Relaxed point defects in LaScCu2Si2 (P-3m1)

Each is one defect in a periodic cell, named by the atoms that it adds and removes. Nearby atoms may have rearranged, and its site needn't be the most stable one. Unless it was free, the lattice is the bulk crystal's, which may come from another functional.

One La vacancy (Cu18La8Sc9Si18), relaxed in r2SCAN:
53
Lattice="6.2293 -3.5965 -7.3781 0 7.193 -7.3781 6.2293 3.5965 7.3781" pbc="T T T"
Sc 6.229 3.597 -11.122
Cu 6.229 1.211 -9.782
Cu 4.164 4.789 -9.782
Cu 8.295 4.789 -9.782
Si 6.229 -1.194 -9.621
Si 2.081 5.992 -9.621
Si 10.378 5.992 -9.621
Si 4.155 2.399 -9.389
Si 8.304 2.399 -9.389
Si 6.229 5.992 -9.389
La 4.178 -0.043 -7.378
La 2.051 3.64 -7.378
La 6.229 3.597 -7.4
Si 6.229 1.201 -5.291
Si 4.154 4.794 -5.291
Si 8.304 4.794 -5.291
Cu 6.229 -1.201 -5.125
Cu 4.146 2.394 -5.11
Cu 8.313 2.394 -5.11
Cu 2.074 5.995 -5.125
Cu 6.229 6.002 -5.11
Cu 10.384 5.995 -5.125
Sc 4.174 0.037 -3.689
Sc 8.284 0.037 -3.689
Sc 2.12 3.597 -3.689
Sc 6.229 3.597 -3.689
Sc 10.339 3.597 -3.689
Sc 4.174 7.156 -3.689
Sc 8.284 7.156 -3.689
Cu 2.074 1.198 -2.253
Cu 6.229 1.191 -2.268
Cu 10.384 1.198 -2.253
Cu 4.146 4.799 -2.268
Cu 8.313 4.799 -2.268
Cu 6.229 8.394 -2.253
Si 4.154 2.399 -2.087
Si 8.304 2.399 -2.087
Si 6.229 5.992 -2.087
La 4.103 0 0
La 8.356 0 0
La 2.051 3.553 0
La 6.229 3.597 0.022
La 4.178 7.236 0
Si 6.229 1.201 2.011
Si 4.155 4.794 2.011
Si 8.304 4.794 2.011
Si 2.081 1.201 2.243
Si 10.378 1.201 2.243
Si 6.229 8.387 2.243
Cu 4.164 2.404 2.404
Cu 8.295 2.404 2.404
Cu 6.229 5.982 2.404
Sc 6.229 3.597 3.744

One Sc vacancy (Cu18La9Sc8Si18), relaxed in r2SCAN:
53
Lattice="6.2293 -3.5965 -7.3781 0 7.193 -7.3781 6.2293 3.5965 7.3781" pbc="T T T"
La 6.229 3.597 -14.674
Cu 6.229 1.264 -9.902
Cu 4.21 4.763 -9.902
Cu 8.249 4.763 -9.902
Si 6.229 -1.187 -9.479
Si 4.153 2.398 -9.54
Si 8.306 2.398 -9.54
Si 2.087 5.988 -9.479
Si 6.229 5.994 -9.54
Si 10.372 5.988 -9.479
La 6.229 3.597 -7.46
La 4.189 0 -7.378
La 8.27 0 -7.378
La 2.094 3.627 -7.378
La 10.364 3.627 -7.378
La 4.135 7.162 -7.378
La 8.324 7.162 -7.378
Si 6.229 1.187 -5.278
Si 4.142 4.801 -5.278
Si 8.316 4.801 -5.278
Cu 4.163 2.404 -5.104
Cu 8.295 2.404 -5.104
Cu 6.229 5.982 -5.104
Cu 6.229 -1.264 -4.854
Cu 2.02 6.027 -4.854
Cu 10.439 6.027 -4.854
Sc 4.131 0.038 -3.689
Sc 8.327 0.038 -3.689
Sc 2.098 3.559 -3.689
Sc 6.229 3.597 -3.688
Sc 10.361 3.559 -3.689
Sc 4.196 7.193 -3.689
Sc 8.262 7.193 -3.689
Cu 2.066 1.193 -2.274
Cu 6.229 1.195 -2.267
Cu 10.393 1.193 -2.274
Cu 4.15 4.797 -2.267
Cu 8.309 4.797 -2.267
Cu 6.229 8.404 -2.274
Si 4.157 2.4 -2.081
Si 8.302 2.4 -2.081
Si 6.229 5.99 -2.081
La 6.229 3.597 0
Si 6.229 1.203 2.081
Si 4.157 4.793 2.081
Si 8.302 4.793 2.081
Si 2.076 1.199 2.162
Si 10.382 1.199 2.162
Si 6.229 8.392 2.162
Cu 4.15 2.396 2.267
Cu 8.309 2.396 2.267
Cu 6.229 5.998 2.267
Sc 6.229 3.597 3.688

One Cu vacancy (Cu17La9Sc9Si18), relaxed in r2SCAN:
53
Lattice="6.2293 -3.5965 -7.3781 0 7.193 -7.3781 6.2293 3.5965 7.3781" pbc="T T T"
Sc 6.229 3.681 -11.104
Cu 6.229 1.221 -9.82
Cu 4.158 4.798 -9.796
Cu 8.3 4.798 -9.796
Si 6.229 -1.199 -9.382
Si 4.16 2.402 -9.368
Si 8.298 2.402 -9.368
Si 2.084 5.998 -9.368
Si 10.374 5.998 -9.368
Si 6.229 5.994 -9.327
La 6.229 -3.57 -7.396
La 4.176 -0.013 -7.396
La 8.283 -0.013 -7.396
La 6.229 3.589 -7.396
Si 6.229 1.246 -5.174
Cu 4.148 2.405 -5.172
Cu 8.311 2.405 -5.172
Si 4.152 4.795 -5.16
Si 8.307 4.795 -5.16
Cu 2.08 5.987 -5.172
Cu 6.229 5.994 -5.188
Cu 10.379 5.987 -5.172
Sc 4.226 -0.042 -3.726
Sc 8.233 -0.042 -3.726
Sc 2.076 3.596 -3.676
Sc 6.229 3.61 -3.667
Sc 10.382 3.596 -3.676
Sc 4.164 7.186 -3.667
Sc 8.294 7.186 -3.667
Cu 2.096 1.188 -2.441
Cu 6.229 1.193 -2.418
Cu 10.363 1.188 -2.441
Cu 4.146 4.791 -2.389
Cu 8.313 4.791 -2.389
Cu 6.229 8.4 -2.389
Si 4.153 2.389 -1.99
Si 8.305 2.389 -1.99
Si 6.229 5.994 -1.976
La 4.146 0.004 -0.018
La 8.313 0.004 -0.018
La 6.229 3.591 -0.024
La 4.148 7.196 -0.024
La 8.311 7.196 -0.024
Si 2.117 1.175 2.205
Si 6.229 1.2 2.218
Si 10.341 1.175 2.205
Cu 4.161 2.398 2.206
Cu 8.297 2.398 2.206
Si 4.143 4.79 2.215
Si 8.315 4.79 2.215
Cu 6.229 5.994 2.2
Si 6.229 8.403 2.215
Sc 6.229 3.597 3.702

One Si vacancy (Cu18La9Sc9Si17), relaxed in r2SCAN:
53
Lattice="6.2293 -3.5965 -7.3781 0 7.193 -7.3781 6.2293 3.5965 7.3781" pbc="T T T"
Sc 6.229 3.601 -11.033
Cu 4.068 4.746 -9.836
Cu 8.391 4.746 -9.836
Cu 6.229 1.187 -9.742
Si 4.16 2.39 -9.397
Si 8.299 2.39 -9.397
Si 2.073 6.004 -9.397
Si 10.385 6.004 -9.397
Si 6.229 -1.199 -9.348
La 6.229 3.532 -7.373
La 2.101 3.611 -7.4
La 10.358 3.611 -7.4
Cu 6.229 5.994 -5.262
Cu 6.229 -1.199 -5.212
Si 4.158 4.798 -5.238
Si 8.301 4.798 -5.238
Si 6.229 1.186 -5.146
Cu 4.156 2.398 -5.125
Cu 8.302 2.398 -5.125
Cu 2.078 5.997 -5.125
Cu 10.381 5.997 -5.125
Sc 4.156 -0.002 -3.655
Sc 8.302 -0.002 -3.655
Sc 2.071 3.593 -3.683
Sc 6.229 3.65 -3.695
Sc 10.388 3.593 -3.683
Sc 4.199 7.166 -3.695
Sc 8.26 7.166 -3.695
Cu 6.229 1.297 -2.457
Cu 2.066 1.205 -2.364
Cu 10.393 1.205 -2.364
Cu 4.15 4.794 -2.354
Cu 8.308 4.794 -2.354
Cu 6.229 8.395 -2.354
Si 4.143 2.396 -2.019
Si 8.316 2.396 -2.019
Si 6.229 5.994 -1.991
La 4.097 0.032 0.005
La 8.361 0.032 0.005
La 2.084 3.601 -0.009
La 6.229 3.568 -0.022
La 10.375 3.601 -0.009
La 6.229 10.781 -0.009
Si 6.229 1.193 2.141
Si 2.065 1.205 2.232
Si 10.393 1.205 2.232
Si 4.153 4.795 2.21
Si 8.306 4.795 2.21
Cu 6.229 5.994 2.182
Si 6.229 8.392 2.21
Cu 4.151 2.395 2.253
Cu 8.308 2.395 2.253
Sc 6.229 3.603 3.696
